Relaxed point defects in SeGe2Te (P63mc)

Each is one defect in a periodic cell, named by the atoms that it adds and removes. Nearby atoms may have rearranged, and its site needn't be the most stable one. Unless it was free, the lattice is the bulk crystal's, which may come from another functional.

One Se vacancy (Ge28Se13Te14, charge -2), loosely relaxed in r2SCAN+rVV10:
55
Lattice="-7.7775 6.7355 0 -9.7219 -3.3678 0 -1.9444 3.3678 15.904" pbc="T T T"
Se -3.819 2.207 0.008
Se -7.745 2.264 0.041
Se -9.672 5.617 0.021
Se -5.877 -1.183 0.062
Se -15.512 2.184 0.054
Se -11.629 2.26 0.079
Ge -1.704 1.201 1.143
Ge -7.829 -2.378 1.287
Ge -13.539 0.987 1.31
Ge -9.676 0.963 1.279
Ge -7.837 4.477 1.323
Ge -5.902 1.078 1.366
Ge -11.787 4.457 1.377
Ge -3.505 0.225 2.854
Ge -9.731 3.274 3.114
Ge -13.696 3.658 3.138
Ge -11.58 0.206 3.192
Ge -7.735 0.185 3.248
Ge -5.814 3.447 3.219
Ge -7.8 6.751 3.226
Te -3.831 2.279 4.613
Te -9.732 -1.078 4.694
Te -15.54 2.316 4.727
Te -11.749 2.389 4.72
Te -9.773 5.697 4.672
Te -13.628 5.76 4.708
Te -7.828 2.387 4.795
Se -13.646 1.117 7.989
Se -9.753 1.122 7.991
Se -5.874 1.113 7.995
Se -15.581 4.489 7.993
Se -11.71 4.485 7.997
Se -7.828 4.496 8.001
Se -9.766 7.844 7.982
Ge -11.619 2.269 9.297
Ge -7.75 2.269 9.294
Ge -3.877 2.261 9.292
Ge -17.475 5.615 9.296
Ge -13.583 5.616 9.303
Ge -9.691 5.638 9.303
Ge -5.78 5.638 9.299
Ge -11.732 -0.068 11.161
Ge -13.687 3.298 11.17
Ge -9.797 3.303 11.17
Ge -5.887 3.292 11.17
Ge -15.631 6.654 11.176
Ge -11.737 6.653 11.181
Ge -7.863 6.662 11.169
Te -9.766 1.067 12.698
Te -15.579 4.417 12.708
Te -11.688 4.416 12.726
Te -7.789 4.423 12.704
Te -3.895 4.434 12.71
Te -13.635 7.797 12.702
Te -9.744 7.798 12.703

One Se vacancy (Ge28Se13Te14, charge -1, atomic moments summing to 0.5 μB), loosely relaxed in r2SCAN+rVV10:
55
Lattice="-7.7775 6.7355 0 -9.7219 -3.3678 0 -1.9444 3.3678 15.904" pbc="T T T"
Se -15.521 2.215 0.043
Se -3.839 2.22 0.018
Se -7.737 2.27 0.04
Se -9.696 5.639 0.03
Se -5.858 -1.167 0.051
Se -11.628 2.265 0.063
Ge -1.749 1.212 1.165
Ge -13.56 1.015 1.301
Ge -9.694 1.022 1.26
Ge -15.528 4.358 1.309
Ge -11.752 4.484 1.345
Ge -7.827 4.488 1.316
Ge -5.897 1.08 1.371
Ge -3.524 0.223 2.883
Ge -9.708 3.311 3.125
Ge -11.607 0.144 3.168
Ge -7.715 0.155 3.244
Ge -5.808 3.458 3.208
Ge -13.658 3.628 3.166
Ge -7.774 6.772 3.217
Te -3.855 2.279 4.636
Te -9.748 -1.066 4.686
Te -15.521 2.322 4.725
Te -11.713 2.343 4.681
Te -13.609 5.747 4.723
Te -9.752 5.674 4.656
Te -7.802 2.362 4.765
Se -13.652 1.114 7.992
Se -9.76 1.118 7.995
Se -5.873 1.109 8
Se -15.591 4.484 7.994
Se -11.708 4.482 8.002
Se -7.825 4.49 8.006
Se -9.763 7.851 7.992
Ge -11.639 2.276 9.3
Ge -7.754 2.274 9.299
Ge -3.876 2.279 9.299
Ge -17.481 5.634 9.299
Ge -13.59 5.631 9.306
Ge -5.803 5.648 9.301
Ge -9.7 5.651 9.305
Ge -11.738 -0.088 11.168
Ge -13.687 3.277 11.169
Ge -9.798 3.28 11.168
Ge -5.899 3.274 11.172
Ge -15.634 6.647 11.177
Ge -11.737 6.638 11.182
Ge -7.856 6.646 11.171
Te -9.769 1.062 12.712
Te -15.587 4.418 12.705
Te -11.7 4.406 12.719
Te -7.807 4.419 12.701
Te -3.907 4.429 12.712
Te -13.642 7.79 12.705
Te -9.75 7.794 12.705

One Se vacancy (Ge28Se13Te14, charge +1, atomic moments summing to 0.5 μB), loosely relaxed in r2SCAN+rVV10:
55
Lattice="-7.7775 6.7355 0 -9.7219 -3.3678 0 -1.9444 3.3678 15.904" pbc="T T T"
Se -5.836 -1.144 0.038
Se -11.631 2.282 0.048
Se -9.719 5.664 0.047
Se -15.483 2.239 0.058
Se -3.916 2.208 0.059
Se -7.791 2.293 0.072
Ge -2.05 1.089 1.345
Ge -11.701 4.509 1.293
Ge -13.601 1.009 1.357
Ge -5.936 1.112 1.387
Ge -9.761 1.385 1.399
Ge -15.357 4.344 1.365
Ge -7.799 4.55 1.356
Ge -11.627 0.068 3.18
Ge -3.749 0.117 3.185
Ge -9.643 3.363 3.224
Ge -13.654 3.526 3.25
Ge -7.728 6.795 3.232
Ge -7.714 0.088 3.304
Ge -5.786 3.451 3.276
Te -9.756 -1.063 4.737
Te -11.667 2.311 4.688
Te -9.696 5.65 4.722
Te -15.543 2.312 4.801
Te -7.773 2.319 4.818
Te -3.872 2.306 4.768
Te -13.585 5.693 4.793
Se -13.645 1.119 7.942
Se -9.758 1.12 7.936
Se -5.87 1.12 7.946
Se -15.593 4.493 7.942
Se -7.81 4.497 7.947
Se -9.751 7.851 7.934
Se -11.696 4.486 7.952
Ge -11.638 2.287 9.241
Ge -7.756 2.292 9.239
Ge -3.863 2.289 9.235
Ge -17.479 5.657 9.239
Ge -13.592 5.655 9.243
Ge -9.697 5.658 9.246
Ge -5.809 5.661 9.241
Ge -11.722 -0.104 11.12
Ge -13.661 3.261 11.109
Ge -9.783 3.263 11.12
Ge -5.892 3.265 11.123
Ge -15.609 6.633 11.124
Ge -11.719 6.626 11.13
Ge -7.831 6.632 11.116
Te -9.747 1.045 12.65
Te -15.564 4.407 12.64
Te -7.799 4.414 12.642
Te -3.9 4.418 12.646
Te -13.63 7.781 12.647
Te -9.735 7.782 12.647
Te -11.685 4.401 12.655

One Te vacancy (Ge28Se14Te13, charge -2), loosely relaxed in r2SCAN+rVV10:
55
Lattice="-7.7775 6.7355 0 -9.7219 -3.3678 0 -1.9444 3.3678 15.904" pbc="T T T"
Se -15.464 2.166 -0.001
Se -7.742 2.156 0.007
Se -5.861 -1.137 0.054
Ge -9.677 1.152 1.128
Ge -1.969 1.06 1.181
Ge -15.564 4.305 1.202
Ge -11.669 4.461 1.268
Ge -13.327 0.809 1.394
Ge -6.368 0.884 1.62
Ge -7.68 5.006 1.56
Ge -3.837 0.184 3.042
Ge -5.777 3.427 2.982
Ge -9.638 3.5 3.127
Ge -13.622 3.559 3.148
Ge -11.387 0.098 3.242
Ge -17.454 3.826 3.183
Ge -8.146 -0.074 3.322
Te -15.568 2.326 4.55
Te -7.765 2.305 4.627
Te -11.64 2.37 4.638
Te -3.786 2.38 4.596
Te -9.698 5.77 4.59
Te -13.698 5.755 4.655
Se -13.635 1.11 8.024
Se -9.75 1.092 8.025
Se -5.864 1.116 8.019
Se -15.597 4.484 8.016
Se -11.692 4.471 8.025
Se -7.814 4.474 8.018
Se -9.758 7.845 8.021
Ge -11.635 2.27 9.333
Ge -7.743 2.276 9.33
Ge -3.857 2.275 9.333
Ge -17.46 5.642 9.347
Ge -13.581 5.647 9.325
Ge -5.813 5.643 9.321
Ge -9.699 5.653 9.326
Ge -11.725 -0.122 11.198
Ge -9.773 3.25 11.211
Ge -13.659 3.257 11.189
Ge -5.889 3.267 11.187
Ge -15.62 6.626 11.185
Ge -11.716 6.628 11.189
Ge -7.836 6.624 11.198
Te -9.733 1.025 12.74
Te -15.565 4.407 12.724
Te -11.689 4.413 12.729
Te -7.783 4.407 12.738
Te -3.897 4.403 12.727
Te -13.623 7.779 12.718
Te -9.737 7.763 12.745
Se -11.603 2.235 15.82
Se -13.617 5.636 15.833
Se -5.646 5.613 15.813
Se -11.603 8.941 15.864

One Te vacancy (Ge28Se14Te13, charge -1, atomic moments summing to 0.6 μB), loosely relaxed in r2SCAN+rVV10:
55
Lattice="-7.7775 6.7355 0 -9.7219 -3.3678 0 -1.9444 3.3678 15.904" pbc="T T T"
Se -15.452 2.182 0.028
Se -5.853 -1.106 0.073
Se -7.749 2.223 0.075
Ge -1.993 1.106 1.229
Ge -9.69 1.16 1.195
Ge -7.762 -2.359 1.253
Ge -13.429 0.911 1.333
Ge -11.679 4.475 1.301
Ge -7.767 4.786 1.441
Ge -6.291 0.927 1.641
Ge -3.827 0.143 3.088
Ge -5.701 3.425 3.128
Ge -11.48 0.087 3.174
Ge -13.604 3.513 3.197
Ge -9.639 3.475 3.173
Ge -7.735 7.034 3.167
Ge -8.063 -0.07 3.299
Te -15.566 2.344 4.637
Te -9.693 5.744 4.643
Te -11.618 2.293 4.667
Te -7.758 2.276 4.663
Te -3.774 2.341 4.67
Te -13.662 5.734 4.68
Se -13.641 1.117 8
Se -9.752 1.097 7.993
Se -5.859 1.12 7.994
Se -15.6 4.489 7.988
Se -11.696 4.476 7.999
Se -7.814 4.48 7.996
Se -9.754 7.853 7.997
Ge -11.632 2.277 9.303
Ge -7.746 2.278 9.299
Ge -3.856 2.285 9.306
Ge -17.471 5.649 9.312
Ge -13.589 5.65 9.295
Ge -9.698 5.655 9.299
Ge -5.814 5.652 9.296
Ge -11.725 -0.112 11.178
Ge -13.663 3.26 11.167
Ge -9.774 3.258 11.184
Ge -5.893 3.268 11.168
Ge -15.619 6.629 11.165
Ge -11.725 6.631 11.165
Ge -7.84 6.629 11.174
Te -9.734 1.033 12.709
Te -15.568 4.41 12.695
Te -11.686 4.416 12.702
Te -7.79 4.414 12.711
Te -3.901 4.408 12.701
Te -13.629 7.784 12.694
Te -9.743 7.77 12.711
Se -5.662 5.653 15.821
Se -11.562 2.253 15.872
Se -13.597 5.656 15.855
Se -11.632 8.986 15.882

One Ge vacancy (Ge27Se14Te14, charge -2), relaxed in r2SCAN+rVV10:
55
Lattice="-7.7775 6.7355 0 -9.7219 -3.3678 0 -1.9444 3.3678 15.904" pbc="T T T"
Se -9.701 -1.113 0.11
Se -5.807 -1.115 0.107
Se -11.635 2.248 0.103
Se -7.753 2.247 0.101
Se -15.53 2.253 0.108
Se -3.861 2.255 0.107
Se -9.697 5.623 0.107
Ge -7.816 -2.286 1.419
Ge -13.653 1.078 1.418
Ge -9.765 1.08 1.425
Ge -5.874 1.085 1.417
Ge -1.985 1.083 1.425
Ge -11.697 4.448 1.411
Ge -7.811 4.437 1.415
Ge -11.614 0.088 3.297
Ge -7.731 0.092 3.295
Ge -3.841 0.088 3.277
Ge -13.554 3.462 3.282
Ge -9.676 3.46 3.27
Ge -5.788 3.464 3.261
Ge -7.728 6.843 3.291
Te -15.544 2.306 4.807
Te -11.658 2.311 4.82
Te -7.771 2.321 4.811
Te -3.898 2.308 4.809
Te -13.599 5.682 4.821
Te -9.719 5.675 4.807
Te -9.717 -1.058 4.852
Se -9.868 7.826 7.847
Se -13.595 1.067 7.932
Se -5.923 1.108 7.918
Se -9.724 1.219 7.931
Se -15.457 4.437 7.909
Se -11.684 4.49 7.941
Se -7.796 4.567 7.881
Ge -7.874 2.337 9.135
Ge -9.724 5.759 9.147
Ge -3.87 2.189 9.152
Ge -11.526 2.256 9.2
Ge -13.641 5.54 9.182
Ge -5.74 5.726 9.168
Ge -11.709 -0.084 11.002
Ge -5.888 3.276 11.016
Ge -7.806 6.632 11.026
Ge -13.657 3.287 11.052
Ge -9.752 3.251 11.087
Ge -15.577 6.653 11.07
Ge -11.7 6.652 11.08
Te -3.876 4.394 12.546
Te -9.738 1.052 12.627
Te -15.553 4.41 12.613
Te -11.665 4.424 12.606
Te -7.76 4.446 12.595
Te -13.635 7.804 12.603
Te -9.714 7.789 12.607

One Ge vacancy (Ge27Se14Te14, charge -1, atomic moments summing to 0.7 μB), loosely relaxed in r2SCAN+rVV10:
55
Lattice="-7.7775 6.7355 0 -9.7219 -3.3678 0 -1.9444 3.3678 15.904" pbc="T T T"
Se -9.692 -1.112 0.081
Se -5.805 -1.111 0.083
Se -15.526 2.259 0.079
Se -11.631 2.252 0.081
Se -7.751 2.252 0.08
Se -3.859 2.259 0.08
Se -9.693 5.626 0.079
Ge -7.811 -2.284 1.393
Ge -13.648 1.085 1.388
Ge -9.759 1.08 1.396
Ge -5.87 1.089 1.39
Ge -1.977 1.089 1.391
Ge -7.805 4.447 1.385
Ge -11.693 4.454 1.383
Ge -3.835 0.096 3.248
Ge -9.67 3.466 3.24
Ge -5.782 3.467 3.231
Ge -11.61 0.094 3.267
Ge -7.727 0.098 3.269
Ge -13.549 3.468 3.252
Ge -7.723 6.846 3.261
Te -9.711 -1.051 4.818
Te -15.536 2.308 4.773
Te -11.65 2.32 4.785
Te -7.762 2.328 4.781
Te -3.896 2.314 4.78
Te -13.59 5.69 4.789
Te -9.712 5.68 4.776
Se -5.941 1.119 7.921
Se -9.724 1.237 7.932
Se -11.699 4.496 7.938
Se -7.801 4.585 7.919
Se -9.866 7.83 7.887
Se -13.573 1.064 7.95
Se -15.476 4.424 7.951
Ge -7.88 2.319 9.141
Ge -3.882 2.174 9.164
Ge -11.546 2.266 9.186
Ge -13.662 5.553 9.177
Ge -9.749 5.746 9.162
Ge -5.753 5.701 9.185
Ge -11.714 -0.099 11.067
Ge -13.648 3.275 11.092
Ge -9.75 3.253 11.127
Ge -5.886 3.267 11.09
Ge -7.818 6.615 11.084
Ge -15.548 6.66 11.099
Ge -11.698 6.65 11.128
Te -9.732 1.029 12.646
Te -15.562 4.405 12.635
Te -11.679 4.411 12.639
Te -7.783 4.423 12.649
Te -3.882 4.403 12.603
Te -13.631 7.781 12.657
Te -9.722 7.776 12.656

One interstitial Se atom (Ge28Se15Te14, charge -2), loosely relaxed in r2SCAN+rVV10:
57
Lattice="-7.7775 6.7355 0 -9.7219 -3.3678 0 -1.9444 3.3678 15.904" pbc="T T T"
Se -6.074 -1.201 0.034
Se -14.866 1.953 0.017
Se -7.619 2.454 0.05
Se -3.685 2.14 0.089
Se -11.585 2.325 0.171
Ge -8.259 -2.012 1.104
Ge -1.99 0.637 1.152
Ge -7.227 4.686 1.186
Ge -5.909 1.049 1.317
Ge -9.619 1.443 1.42
Ge -11.938 4.48 1.399
Ge -13.335 0.832 1.456
Ge -7.736 0.106 3.212
Ge -9.618 3.616 3.204
Ge -11.486 0.097 3.293
Ge -3.78 0.097 3.299
Ge -13.616 3.448 3.303
Ge -5.648 3.503 3.256
Ge -7.709 6.862 3.361
Te -7.71 2.343 4.686
Te -11.561 2.388 4.708
Te -3.774 2.354 4.812
Te -13.614 5.722 4.76
Te -9.573 -1.014 4.921
Te -15.553 2.245 4.889
Te -9.733 5.722 4.906
Se -13.655 1.088 8.004
Se -9.774 1.088 7.999
Se -5.898 1.105 7.996
Se -15.606 4.448 7.995
Se -11.723 4.467 8.001
Se -7.838 4.464 8.001
Se -9.772 7.832 7.985
Ge -3.861 2.245 9.312
Ge -11.663 2.258 9.307
Ge -7.769 2.273 9.309
Ge -17.488 5.634 9.311
Ge -13.616 5.638 9.298
Ge -9.722 5.632 9.304
Ge -5.814 5.626 9.31
Ge -13.688 3.229 11.133
Ge -15.645 6.601 11.118
Ge -11.753 6.613 11.117
Ge -11.748 -0.118 11.162
Ge -9.802 3.239 11.156
Ge -5.92 3.244 11.164
Ge -7.871 6.602 11.162
Te -9.753 1.017 12.69
Te -15.584 4.389 12.664
Te -11.712 4.409 12.665
Te -7.82 4.391 12.701
Te -3.924 4.399 12.701
Te -13.682 7.735 12.658
Te -9.78 7.759 12.684
Se -1.93 3.274 15.514
Se -12.457 8.865 15.663
Se -11.702 2.933 15.869

One interstitial Se atom (Ge28Se15Te14, charge -1, atomic moments summing to 0.7 μB), loosely relaxed in r2SCAN+rVV10:
57
Lattice="-7.7775 6.7355 0 -9.7219 -3.3678 0 -1.9444 3.3678 15.904" pbc="T T T"
Se -6.058 -1.206 0.009
Se -14.881 1.985 0.037
Se -7.619 2.472 0.031
Se -3.711 2.142 0.078
Se -11.599 2.318 0.157
Ge -8.252 -2.012 1.079
Ge -2 0.659 1.173
Ge -7.228 4.673 1.217
Ge -5.865 1.074 1.291
Ge -13.321 0.853 1.445
Ge -9.601 1.439 1.388
Ge -11.982 4.471 1.396
Ge -7.742 0.105 3.227
Ge -9.611 3.605 3.213
Ge -11.492 0.112 3.315
Ge -3.786 0.093 3.318
Ge -5.646 3.507 3.294
Ge -13.588 3.456 3.362
Ge -7.694 6.862 3.355
Te -7.705 2.356 4.702
Te -3.758 2.347 4.828
Te -11.541 2.387 4.753
Te -13.61 5.742 4.791
Te -9.557 -1.013 4.911
Te -15.559 2.261 4.908
Te -9.712 5.729 4.904
Se -13.66 1.092 7.995
Se -9.774 1.089 7.997
Se -5.898 1.105 7.99
Se -15.611 4.447 7.994
Se -11.726 4.465 7.997
Se -7.837 4.461 7.999
Se -9.775 7.826 7.984
Ge -11.669 2.261 9.3
Ge -7.777 2.274 9.302
Ge -3.877 2.253 9.297
Ge -17.495 5.634 9.304
Ge -13.618 5.639 9.29
Ge -9.723 5.635 9.298
Ge -5.82 5.63 9.306
Ge -11.748 -0.133 11.149
Ge -13.69 3.226 11.13
Ge -15.644 6.59 11.12
Ge -11.755 6.608 11.106
Ge -9.802 3.23 11.156
Ge -5.923 3.234 11.157
Ge -7.868 6.596 11.158
Te -13.678 7.731 12.647
Te -9.764 1.006 12.673
Te -15.586 4.381 12.66
Te -11.717 4.413 12.651
Te -7.823 4.386 12.69
Te -3.933 4.391 12.679
Te -9.783 7.75 12.668
Se -9.73 9.964 15.536
Se -12.439 8.865 15.7
Se -11.703 2.926 15.843

One interstitial Te atom (Ge28Se14Te15, charge -2), relaxed in r2SCAN+rVV10:
57
Lattice="-7.7775 6.7355 0 -9.7219 -3.3678 0 -1.9444 3.3678 15.904" pbc="T T T"
Ge -7.854 -2.291 1.206
Ge -13.568 1.054 1.211
Ge -9.784 1.128 1.194
Ge -5.914 1.085 1.236
Ge -1.996 1.081 1.165
Ge -11.765 4.473 1.179
Ge -7.799 4.481 1.164
Ge -3.895 0.058 2.893
Ge -13.525 3.418 2.934
Ge -9.662 3.403 2.931
Ge -5.754 3.425 2.938
Ge -11.624 0.071 2.979
Ge -7.722 0.074 2.969
Ge -7.73 6.831 2.953
Te -15.511 2.294 4.489
Te -11.635 2.287 4.512
Te -7.753 2.308 4.504
Te -3.885 2.265 4.492
Te -13.618 5.645 4.493
Te -9.814 5.64 4.452
Te -9.715 -1.087 4.559
Te -7.838 6.679 6.555
Se -9.739 1.08 8.134
Se -13.646 1.154 8.133
Se -11.648 4.515 8.146
Se -5.873 1.129 8.21
Se -15.5 4.495 8.223
Se -7.789 4.338 8.314
Se -9.906 7.917 8.271
Ge -11.605 2.294 9.434
Ge -3.947 2.38 9.514
Ge -13.521 5.646 9.509
Ge -9.703 5.63 9.504
Ge -17.515 5.694 9.498
Ge -5.72 5.655 9.537
Ge -7.717 2.171 9.571
Ge -11.741 -0.089 11.294
Ge -13.636 3.32 11.299
Ge -9.77 3.299 11.316
Ge -5.856 3.27 11.293
Ge -11.742 6.62 11.288
Ge -15.574 6.698 11.254
Ge -7.831 6.656 11.266
Te -9.724 1.043 12.797
Te -15.568 4.431 12.776
Te -7.791 4.444 12.811
Te -3.881 4.456 12.828
Te -13.621 7.793 12.848
Te -9.69 7.812 12.814
Te -11.642 4.449 12.867
Se -11.618 2.246 15.79
Se -7.767 2.277 15.772
Se -17.477 5.602 15.819
Se -13.591 5.616 15.755
Se -9.74 5.593 15.781
Se -5.737 5.639 15.771
Se -11.578 9.006 15.76

One interstitial Te atom (Ge28Se14Te15, charge -1, atomic moments summing to 0.6 μB), loosely relaxed in r2SCAN+rVV10:
57
Lattice="-7.7775 6.7355 0 -9.7219 -3.3678 0 -1.9444 3.3678 15.904" pbc="T T T"
Ge -1.993 1.08 1.144
Ge -7.819 4.476 1.15
Ge -7.851 -2.286 1.184
Ge -13.595 1.059 1.181
Ge -9.792 1.127 1.172
Ge -5.908 1.099 1.209
Ge -11.761 4.458 1.155
Ge -11.655 0.079 2.947
Ge -7.73 0.079 2.947
Ge -3.908 0.051 2.867
Ge -13.533 3.438 2.926
Ge -9.671 3.389 2.905
Ge -5.777 3.399 2.921
Ge -7.757 6.818 2.939
Te -9.839 5.621 4.408
Te -9.736 -1.066 4.492
Te -3.891 2.249 4.47
Te -15.519 2.278 4.457
Te -11.656 2.289 4.489
Te -7.768 2.311 4.491
Te -13.637 5.655 4.479
Te -7.819 6.667 6.489
Se -13.638 1.149 8.155
Se -9.719 1.094 8.169
Se -5.851 1.127 8.216
Se -11.655 4.516 8.175
Se -7.797 4.369 8.322
Se -15.471 4.522 8.253
Se -9.838 7.887 8.282
Ge -11.607 2.294 9.459
Ge -3.941 2.377 9.533
Ge -9.697 5.623 9.547
Ge -17.475 5.689 9.528
Ge -13.5 5.658 9.545
Ge -5.721 5.671 9.54
Ge -7.713 2.165 9.569
Ge -11.707 -0.087 11.312
Ge -13.632 3.319 11.315
Ge -9.765 3.3 11.329
Ge -5.851 3.27 11.316
Ge -11.716 6.641 11.332
Ge -15.576 6.698 11.296
Ge -7.814 6.664 11.29
Te -9.723 1.055 12.837
Te -15.551 4.444 12.811
Te -7.778 4.443 12.826
Te -3.873 4.448 12.835
Te -9.678 7.807 12.843
Te -11.635 4.439 12.875
Te -13.606 7.801 12.875
Se -13.603 5.608 15.744
Se -11.634 2.246 15.785
Se -7.796 2.251 15.78
Se -17.484 5.605 15.804
Se -9.74 5.615 15.768
Se -5.761 5.625 15.761
Se -11.604 8.999 15.755

One interstitial Ge atom (Ge29Se14Te14, charge +2), relaxed in r2SCAN+rVV10:
57
Lattice="-7.7775 6.7355 0 -9.7219 -3.3678 0 -1.9444 3.3678 15.904" pbc="T T T"
Ge -7.816 -2.274 1.25
Ge -1.98 1.087 1.243
Ge -7.816 4.462 1.249
Ge -13.67 1.101 1.282
Ge -9.781 1.101 1.273
Ge -5.89 1.106 1.284
Ge -11.705 4.474 1.268
Ge -3.781 0.127 3.146
Ge -5.777 3.403 3.144
Ge -13.57 3.471 3.066
Ge -9.627 3.535 3.127
Ge -7.773 6.905 3.141
Ge -11.644 0.065 3.168
Ge -7.819 0.136 3.159
Te -15.573 2.308 4.628
Te -11.647 2.339 4.631
Te -13.609 5.69 4.64
Te -9.733 -1.035 4.725
Te -7.788 2.334 4.698
Te -3.891 2.318 4.711
Te -9.7 5.705 4.699
Ge -13.63 3.48 6.573
Se -9.763 1.196 8.033
Se -5.844 1.157 8.015
Se -11.683 4.533 8.045
Se -7.776 4.549 8.038
Se -13.637 1.152 8.058
Se -15.581 4.521 8.059
Se -9.7 7.886 8.053
Ge -7.743 2.337 9.334
Ge -9.816 -0.926 9.378
Ge -3.868 2.164 9.36
Ge -11.615 2.342 9.361
Ge -13.592 5.735 9.363
Ge -9.496 5.748 9.419
Ge -5.783 5.667 9.376
Ge -11.688 -0.046 11.233
Ge -13.642 3.321 11.215
Ge -9.753 3.315 11.221
Ge -5.877 3.325 11.211
Ge -15.583 6.693 11.232
Ge -11.719 6.698 11.231
Ge -7.803 6.698 11.263
Te -15.538 4.463 12.747
Te -11.657 4.459 12.729
Te -7.769 4.456 12.745
Te -3.895 4.464 12.713
Te -13.619 7.842 12.747
Te -9.724 7.833 12.743
Te -9.727 1.092 12.751
Se -11.686 2.263 15.868
Se -7.771 2.273 15.886
Se -17.485 5.622 15.87
Se -13.594 5.63 15.895
Se -9.713 5.624 15.878
Se -5.819 5.64 15.888
Se -11.653 8.992 15.864

Te in place of one Ge atom (Ge27Se14Te15, charge +2), loosely relaxed in r2SCAN+rVV10:
56
Lattice="-7.7775 6.7355 0 -9.7219 -3.3678 0 -1.9444 3.3678 15.904" pbc="T T T"
Se -5.772 -1.091 0.021
Se -9.711 -1.148 0.123
Se -11.636 2.248 0.063
Se -7.756 2.233 0.068
Se -15.548 2.269 0.113
Se -3.876 2.271 0.061
Se -9.682 5.619 0.068
Ge -7.706 -2.228 1.347
Ge -5.866 1.103 1.345
Ge -11.674 4.467 1.344
Ge -13.633 1.112 1.373
Ge -9.778 1.079 1.387
Ge -2.039 1.1 1.354
Ge -7.83 4.416 1.362
Ge -5.732 3.41 3.249
Ge -13.516 3.516 3.234
Ge -11.646 0.125 3.271
Ge -7.712 0.135 3.252
Ge -3.847 0.062 3.298
Ge -9.659 3.463 3.275
Te -7.691 6.837 3.324
Te -11.674 2.328 4.789
Te -7.751 2.345 4.79
Te -3.849 2.288 4.805
Te -13.643 5.687 4.802
Te -9.714 -0.909 4.895
Te -15.405 2.243 4.851
Te -9.842 5.592 4.926
Se -13.663 1.139 7.905
Se -9.752 1.111 7.886
Se -5.858 1.124 7.893
Se -15.567 4.484 7.913
Se -11.691 4.501 7.914
Se -7.806 4.504 7.895
Se -9.726 7.859 7.889
Ge -11.623 2.285 9.193
Ge -7.738 2.305 9.175
Ge -3.877 2.292 9.174
Ge -17.493 5.646 9.199
Ge -13.619 5.664 9.21
Ge -9.694 5.658 9.202
Ge -5.798 5.661 9.225
Ge -11.719 -0.106 11.084
Ge -13.675 3.277 11.114
Ge -9.778 3.267 11.085
Ge -5.876 3.261 11.082
Ge -15.601 6.624 11.097
Ge -11.705 6.621 11.111
Ge -7.834 6.638 11.111
Te -9.755 1.039 12.602
Te -15.572 4.416 12.634
Te -11.667 4.404 12.627
Te -7.783 4.399 12.6
Te -3.908 4.404 12.609
Te -13.637 7.781 12.613
Te -9.744 7.784 12.626

Te in place of one Ge atom (Ge27Se14Te15, charge +1, atomic moments summing to 0.6 μB), loosely relaxed in r2SCAN+rVV10:
56
Lattice="-7.7775 6.7355 0 -9.7219 -3.3678 0 -1.9444 3.3678 15.904" pbc="T T T"
Se -11.628 2.259 0.045
Se -9.716 -1.14 0.101
Se -15.531 2.273 0.083
Se -7.726 2.255 0.056
Se -3.865 2.275 0.055
Se -9.673 5.624 0.052
Ge -7.719 -2.217 1.336
Ge -5.854 1.109 1.331
Ge -11.667 4.485 1.322
Ge -13.634 1.121 1.357
Ge -9.771 1.099 1.366
Ge -2.009 1.107 1.355
Ge -7.815 4.456 1.353
Ge -11.637 0.117 3.244
Ge -7.727 0.137 3.218
Ge -5.717 3.414 3.238
Ge -13.501 3.506 3.208
Ge -3.852 0.054 3.285
Ge -9.653 3.483 3.26
Te -7.677 6.811 3.332
Te -15.323 2.234 4.84
Te -11.639 2.323 4.751
Te -3.852 2.28 4.779
Te -7.744 2.355 4.761
Te -13.673 5.688 4.763
Te -9.719 -0.87 4.864
Te -9.974 5.547 4.965
Se -13.656 1.114 7.929
Se -9.76 1.11 7.916
Se -5.862 1.114 7.924
Se -15.59 4.484 7.933
Se -11.716 4.482 7.943
Se -7.807 4.489 7.918
Se -9.746 7.85 7.93
Ge -11.646 2.28 9.219
Ge -7.743 2.291 9.215
Ge -3.867 2.274 9.221
Ge -9.694 5.647 9.227
Ge -17.481 5.652 9.229
Ge -13.608 5.658 9.235
Ge -5.811 5.653 9.231
Ge -11.726 -0.111 11.101
Ge -13.675 3.264 11.102
Ge -9.782 3.263 11.089
Ge -5.891 3.261 11.099
Ge -15.616 6.628 11.101
Ge -11.721 6.627 11.103
Ge -7.837 6.631 11.099
Te -9.748 1.044 12.623
Te -15.58 4.409 12.63
Te -11.686 4.403 12.623
Te -7.8 4.41 12.619
Te -3.913 4.411 12.627
Te -13.631 7.774 12.625
Te -9.739 7.777 12.632
Se -7.661 2.304 15.893

Ge in place of one Se atom (Ge29Se13Te14, charge -2), loosely relaxed in r2SCAN+rVV10:
56
Lattice="-7.7775 6.7355 0 -9.7219 -3.3678 0 -1.9444 3.3678 15.904" pbc="T T T"
Se -7.732 2.255 -0.001
Ge -7.942 -2.241 1.172
Ge -9.749 0.929 1.196
Ge -1.824 1.146 1.161
Ge -13.676 1.082 1.29
Ge -5.834 1.068 1.289
Ge -11.697 4.432 1.293
Ge -7.835 4.418 1.309
Ge -3.724 0.163 3.018
Ge -13.619 3.534 3.05
Ge -7.731 0.127 3.092
Ge -11.576 0.153 3.1
Ge -9.698 3.447 3.112
Ge -5.761 3.474 3.147
Ge -7.715 6.849 3.086
Te -9.707 -1.054 4.626
Te -15.538 2.324 4.645
Te -11.702 2.344 4.647
Te -3.86 2.31 4.642
Te -13.572 5.713 4.6
Te -9.703 5.676 4.64
Te -7.779 2.327 4.651
Se -5.865 1.122 8.044
Se -9.761 7.87 8.049
Se -13.638 1.127 8.067
Se -9.774 1.116 8.064
Se -15.596 4.488 8.059
Se -11.69 4.492 8.067
Se -7.803 4.492 8.059
Ge -11.629 2.289 9.378
Ge -7.713 2.3 9.374
Ge -3.855 2.281 9.373
Ge -5.81 5.641 9.37
Ge -17.466 5.664 9.366
Ge -13.608 5.67 9.363
Ge -9.723 5.674 9.357
Ge -5.88 3.297 11.207
Ge -15.617 6.647 11.209
Ge -11.719 6.616 11.212
Ge -7.837 6.643 11.218
Ge -11.726 -0.091 11.252
Ge -13.659 3.263 11.26
Ge -9.792 3.266 11.255
Te -13.623 7.792 12.72
Te -9.734 1.047 12.785
Te -15.578 4.43 12.752
Te -11.68 4.411 12.804
Te -7.78 4.422 12.751
Te -3.901 4.417 12.802
Te -9.75 7.774 12.755
Ge -11.66 2.224 15.642
Se -7.704 2.259 15.891
Se -17.472 5.591 15.893
Se -13.584 5.64 15.887
Se -5.843 5.634 15.887
Se -11.622 8.946 15.892
